Relaxed structures: amorphous Fe67Si17Nb10Co6

A learned potential made each cell by melting and quenching, and DFT then relaxed it at 0 K.

A cell of the glass, with its volume free (6 Co, 67 Fe, 10 Nb and 17 Si atoms), relaxed in r2SCAN:
100
Lattice="10.7481 0 0 0 10.7481 0 0 0 10.7481" pbc="T T T"
Fe 8.578 7.461 0.101
Fe 3.201 3.746 0.205
Si 9.061 5.131 0.306
Si 9.252 0.491 0.574
Co 10.5 9.016 0.615
Fe 7.626 9.564 0.582
Si 6.277 7.548 0.654
Fe 10.619 2.572 0.782
Fe 0.982 4.883 0.778
Fe 5.074 5.335 0.878
Fe 6.89 1.214 1.009
Si 2.139 1.834 1.075
Fe 4.487 1.507 1.281
Fe 1.702 7.375 1.532
Co 6.934 3.832 1.563
Fe 4.137 7.801 1.648
Fe 10.183 6.689 1.788
Nb 2.722 10.078 1.756
Fe 0.462 0.601 2.126
Fe 7.701 6.099 2.055
Fe 3.106 5.501 2.17
Fe 5.471 10.361 2.221
Fe 8.684 2.035 2.478
Fe 9.831 4.288 2.53
Fe 1.518 3.496 2.665
Co 8.831 8.318 2.693
Fe 3.904 3.162 2.838
Si 0.49 8.876 2.763
Fe 7.779 10.545 2.817
Fe 6.381 8.332 2.984
Fe 5.565 4.924 3.293
Si 0.994 5.768 3.309
Nb 6.32 2.183 3.576
Si 3.954 0.87 3.745
Si 10.563 2.178 3.728
Si 7.855 4.416 3.801
Fe 4.103 9.185 3.828
Fe 9.928 10.395 3.827
Fe 2.312 7.676 3.909
Si 4.685 6.923 4.043
Fe 9.548 6.171 4.222
Fe 1.644 10.406 4.404
Fe 7.117 6.635 4.542
Fe 2.121 2.163 4.608
Nb 3.142 4.843 4.603
Si 8.036 9.049 4.769
Fe 5.987 10.7 4.82
Co 10.63 8.146 4.875
Fe 8.334 0.753 5.044
Fe 0.306 4.145 4.965
Fe 8.883 3.081 5.496
Fe 6.328 4.273 5.627
Fe 5.859 8.419 5.595
Fe 4.369 2.585 5.677
Fe 0.159 1.161 5.765
Fe 1.392 6.254 5.93
Fe 3.742 10.253 5.892
Fe 3.596 7.587 6.089
Fe 8.526 5.447 6.204
Fe 9.774 9.767 6.349
Fe 6.836 1.985 6.427
Fe 1.598 9.054 6.427
Fe 1.909 3.647 6.644
Co 8.201 7.821 6.711
Fe 2.43 1.271 6.951
Si 3.684 5.225 7.075
Fe 7.182 10.086 7.052
Fe 10.526 7.479 7.24
Si 8.905 1.081 7.324
Si 10.596 5.125 7.414
Nb 6.101 6.372 7.415
Fe 10.667 2.787 7.457
Nb 5.031 0.902 7.777
Fe 5.678 3.66 7.765
Si 5.032 8.878 7.759
Fe 0.541 0.396 7.999
Nb 8.101 3.658 8.139
Fe 3.506 3.009 8.324
Fe 2.644 7.248 8.302
Fe 2.982 9.858 8.31
Fe 8.712 6.333 8.634
Fe 1.907 4.876 8.842
Si 0.903 8.986 8.789
Nb 9.178 9.54 9.002
Fe 6.965 8.298 9.15
Fe 7.414 0.74 9.34
Fe 4.435 5.142 9.275
Co 9.76 1.617 9.368
Fe 1.427 2.524 9.489
Fe 10.318 4.064 9.507
Fe 4.674 7.513 9.739
Fe 3.251 1.007 9.862
Nb 0.25 6.793 9.898
Fe 6.832 5.478 9.989
Nb 5.598 2.772 10.099
Fe 0.847 0.163 10.421
Fe 2.562 8.718 10.42
Nb 5.17 10.133 10.36
Si 2.869 6.246 10.626
Fe 8.316 2.877 10.723

A cell of the glass, with its volume free (6 Co, 67 Fe, 10 Nb and 17 Si atoms), relaxed in r2SCAN:
100
Lattice="10.7587 0 0 0 10.7587 0 0 0 10.7587" pbc="T T T"
Fe 10.443 0.773 0.154
Fe 4.137 0.076 0.421
Fe 10.469 6.306 0.42
Fe 3.694 8.462 0.469
Fe 4.57 2.425 0.611
Fe 8.529 4.915 0.756
Si 6.108 9.233 0.786
Si 0.079 3.164 1.035
Fe 8.151 7.509 1.133
Si 4.702 4.719 1.189
Si 6.888 3.177 1.303
Nb 8.719 10.112 1.399
Si 2.684 6.31 1.537
Co 5.172 7.07 1.688
Nb 0.548 8.275 1.766
Fe 2.588 3.767 1.975
Fe 0.847 0.694 2.125
Fe 9.103 1.689 2.241
Si 2.62 9.886 2.263
Nb 6.063 0.727 2.364
Co 3.24 1.466 2.386
Fe 0.614 5.31 2.369
Co 4.717 9.398 2.722
Fe 5.006 3.119 2.845
Fe 9.19 3.982 2.757
Nb 6.744 5.421 2.862
Fe 7.092 8.709 2.976
Fe 9.27 6.387 3.051
Fe 0.733 2.81 3.385
Fe 2.839 7.606 3.518
Fe 7.255 2.732 3.63
Fe 4.193 5.406 3.601
Fe 9.405 8.748 3.582
Fe 8.04 0.302 4.119
Fe 1.201 9.357 4.08
Fe 10.413 0.465 4.23
Si 0.557 7.079 4.179
Fe 2.101 0.804 4.261
Fe 2.005 5.067 4.284
Fe 5.28 7.659 4.26
Fe 3.188 3.023 4.528
Si 10.404 4.703 4.619
Fe 5.013 1.363 4.728
Si 7.629 7.094 4.706
Si 5.987 9.954 4.726
Fe 9.367 2.551 4.801
Si 5.583 3.78 4.982
Fe 8 4.746 5.091
Nb 3.503 9.47 5.391
Fe 5.762 5.928 5.723
Fe 8.025 9.148 5.674
Si 10.313 9.178 5.661
Co 9.657 6.786 5.826
Fe 7.194 2.118 5.86
Fe 0.946 2.595 5.922
Fe 3.534 6.771 5.914
Si 3.21 1.165 6.256
Fe 0.955 5.641 6.317
Fe 1.461 7.938 6.277
Co 3.088 4.436 6.517
Fe 1.224 10.59 6.497
Nb 9.397 0.751 6.72
Co 5.63 8.401 6.741
Fe 5.359 0.239 6.959
Fe 4.744 2.811 7.085
Nb 9.452 4.045 7.077
Fe 6.691 4.191 7.148
Nb 7.625 6.809 7.487
Fe 9.647 8.811 7.846
Si 7.376 9.817 7.764
Fe 4.965 5.921 8.017
Fe 2.155 2.014 8.056
Fe 1.188 4.086 8.212
Fe 2.444 6.174 8.214
Nb 7.24 1.891 8.332
Fe 3.775 8.178 8.261
Fe 10.742 6.515 8.437
Si 1.348 8.726 8.439
Fe 3.081 10.538 8.451
Fe 0.498 0.096 8.748
Fe 10.326 2.241 8.788
Fe 3.495 3.877 9.083
Si 4.586 1.56 9.166
Si 7.914 4.516 9.155
Fe 5.468 10.03 9.214
Fe 8.867 0.206 9.355
Fe 5.788 3.674 9.709
Fe 8.714 6.742 9.677
Fe 5.833 7.685 9.672
Fe 10.182 4.411 9.778
Fe 7.814 8.968 9.869
Fe 10.283 8.737 10.141
Fe 3.95 6.115 10.193
Fe 1.739 7.322 10.24
Nb 2.056 1.871 10.493
Fe 1.698 4.848 10.545
Fe 1.757 9.879 10.633
Fe 6.647 0.994 10.69
Fe 8.652 2.483 10.653
Fe 6.467 5.727 10.722

A cell of the glass, with its volume free (6 Co, 67 Fe, 10 Nb and 17 Si atoms), relaxed in r2SCAN:
100
Lattice="10.7317 0 0 0 10.7317 0 0 0 10.7317" pbc="T T T"
Fe 5.531 4.787 0.228
Fe 4.76 2.361 0.282
Fe 10.017 1.37 0.528
Fe 2.916 4.198 0.463
Fe 8.923 7.161 0.501
Fe 4.084 8.543 0.489
Nb 1.14 6.329 0.719
Fe 6.186 7.026 0.658
Si 9.599 9.742 0.734
Fe 0.463 3.642 0.764
Fe 5.474 0.024 0.903
Si 7.904 5.155 1.236
Fe 7.375 1.152 1.39
Fe 3.016 0.119 1.461
Nb 7.214 9.01 1.719
Fe 6.549 3.312 1.935
Si 2.768 2.318 1.986
Fe 9.122 3.06 2.104
Nb 3.729 6.466 2.058
Fe 10.436 8.016 2.226
Fe 0.613 10.449 2.158
Fe 10.029 5.534 2.264
Fe 2.249 8.648 2.262
Fe 4.292 3.984 2.387
Co 4.945 1.534 2.677
Fe 6.032 5.598 2.693
Fe 9.088 0.644 2.85
Fe 0.577 2.147 2.799
Si 4.57 9.625 2.776
Fe 1.837 4.372 2.853
Fe 8.038 6.9 3.107
Fe 1.402 6.633 3.574
Fe 8.02 4.431 3.662
Fe 7.29 1.919 3.787
Fe 5.659 7.754 3.766
Fe 9.157 9.273 3.832
Fe 6.747 10.328 3.875
Nb 2.617 0.326 4.069
Fe 5.61 3.648 4.31
Fe 10.55 4.663 4.408
Si 3.236 8.052 4.389
Fe 0.915 8.949 4.379
Fe 10.722 0.455 4.466
Si 9.495 2.539 4.467
Fe 3.343 2.927 4.508
Fe 4.033 5.572 4.457
Si 9.995 7.146 4.694
Si 5.17 1.315 4.958
Si 6.486 5.826 5.02
Si 1.948 4.891 5.232
Fe 4.866 9.66 5.326
Fe 1.129 2.603 5.36
Nb 7.53 8.325 5.565
Fe 8.651 0.484 5.669
Fe 8.779 5.413 5.781
Nb 7.374 3.214 6.073
Fe 1.442 7.152 6.16
Fe 4.624 7.22 6.194
Fe 10.007 9.195 6.232
Fe 2.708 9.323 6.349
Fe 3.114 1.229 6.448
Fe 0.88 0.243 6.499
Fe 6.511 0.255 6.617
Fe 4.976 4.784 6.699
Fe 9.943 2.409 6.793
Fe 2.899 3.688 6.985
Co 5.188 2.336 7.112
Fe 0.455 4.679 7.169
Fe 7.025 6.077 7.33
Fe 5.922 8.585 7.523
Nb 9.553 6.927 7.627
Si 2.96 6.04 7.673
Si 4.47 10.478 7.752
Si 1.333 2.226 7.911
Si 0.918 8.815 7.916
Fe 8.14 9.728 7.894
Si 8.763 4.278 8.024
Co 8 1.718 8.075
Fe 2.176 0.011 8.428
Fe 6.324 3.814 8.612
Fe 3.362 8.366 8.583
Nb 10.243 0.326 8.772
Fe 3.551 2.057 8.847
Fe 5.303 6.596 8.9
Co 1.131 6.752 8.876
Si 4.104 4.338 9.074
Fe 5.988 1.143 9.208
Co 10.323 2.899 9.234
Co 1.695 4.35 9.219
Si 7.508 7.884 9.297
Fe 9.865 8.438 9.517
Fe 7.615 5.609 9.665
Fe 5.767 9.343 9.725
Fe 10.058 5.261 9.87
Fe 3.78 10.695 10.025
Fe 3.304 6.401 10.141
Fe 7.855 10.654 10.133
Nb 7.994 2.966 10.367
Fe 1.668 1.583 10.471
Nb 1.433 9.248 10.532

A cell of the glass, with its volume free (6 Co, 67 Fe, 10 Nb and 17 Si atoms), relaxed in r2SCAN:
100
Lattice="10.7494 0 0 0 10.7494 0 0 0 10.7494" pbc="T T T"
Fe 3.676 3.767 0.111
Fe 0.031 0.124 0.243
Fe 10.748 4.323 0.273
Fe 9.359 6.344 0.416
Fe 0.222 8.414 0.523
Fe 6.529 8.808 0.554
Fe 5.351 2.168 0.742
Nb 1.726 2.372 0.89
Si 1.125 6.239 0.884
Nb 4.222 6.491 0.996
Fe 2.407 8.185 1.262
Si 4.389 9.287 1.334
Fe 9.762 2.413 1.55
Fe 6.823 6.218 1.749
Fe 9.238 10.189 1.811
Fe 8.278 8.1 1.909
Nb 6.31 0.138 2.01
Si 7.375 2.608 1.991
Fe 2.889 0.276 2.167
Fe 5.663 4.184 2.16
Si 3.138 4.378 2.371
Fe 8.684 4.798 2.404
Fe 0.991 9.587 2.477
Co 0.359 1.11 2.845
Si 4.269 2.085 2.771
Fe 0.622 4.471 2.793
Nb 10.388 7.194 2.94
Co 5.878 8.117 2.893
Fe 2.163 6.525 3.054
Fe 8.547 1.158 3.264
Fe 3.402 8.523 3.478
Fe 4.471 6.169 3.625
Fe 2.032 2.583 3.929
Fe 4.755 10.337 3.865
Fe 9.996 3.116 4.144
Si 6.655 5.65 4.183
Fe 7.25 9.923 4.185
Si 6.334 1.56 4.263
Fe 8.016 7.629 4.271
Nb 9.797 9.815 4.317
Fe 7.567 3.531 4.35
Fe 4.894 3.785 4.386
Fe 1.965 10.712 4.387
Fe 2.713 4.788 4.739
Fe 9.272 5.379 4.675
Si 1.29 8.472 4.754
Fe 3.977 1.443 5.076
Fe 0.832 6.116 5.084
Si 0.221 1.284 5.187
Fe 3.04 7.049 5.434
Nb 5.554 8.035 5.429
Co 9.872 7.77 5.733
Fe 5.819 0.076 5.968
Nb 8.4 1.121 5.972
Fe 0.803 3.708 6.013
Fe 3.33 9.605 5.976
Si 3.348 3.307 6.39
Fe 4.815 5.493 6.41
Fe 7.736 6.255 6.397
Si 8.869 3.86 6.532
Fe 2.071 1.214 6.636
Nb 6.151 2.921 6.584
Fe 7.806 9.235 6.553
Fe 0.257 10.07 6.732
Fe 10.32 5.865 6.988
Fe 1.279 7.813 7.194
Fe 10.458 1.972 7.423
Fe 2.243 5.478 7.401
Fe 4.269 1.184 7.639
Si 3.757 7.638 7.563
Fe 5.216 9.556 7.737
Fe 6.226 7.292 7.908
Fe 9.28 8.059 8.026
Fe 6.845 0.622 8.068
Fe 6.551 4.813 8.296
Fe 2.804 9.852 8.298
Fe 8.286 2.543 8.403
Fe 1.937 2.994 8.464
Fe 4.227 3.818 8.476
Fe 10.554 4.137 8.576
Fe 9.337 10.729 8.556
Fe 8.698 5.703 8.758
Co 1.234 0.78 8.981
Si 7.136 9.253 9.05
Fe 4.346 6.025 9.142
Si 0.502 9.242 9.075
Fe 5.984 2.47 9.301
Co 0.164 6.656 9.289
Fe 2.304 7.585 9.593
Si 3.527 1.584 9.842
Fe 2.039 5.041 9.816
Fe 4.647 8.381 9.768
Si 10.224 2.173 9.89
Co 5.228 0 10.016
Fe 6.946 6.771 10.14
Fe 8.958 8.816 10.354
Si 5.72 4.679 10.527
Nb 7.936 0.831 10.629
Nb 8.118 3.921 10.648
Fe 2.474 10.157 10.694
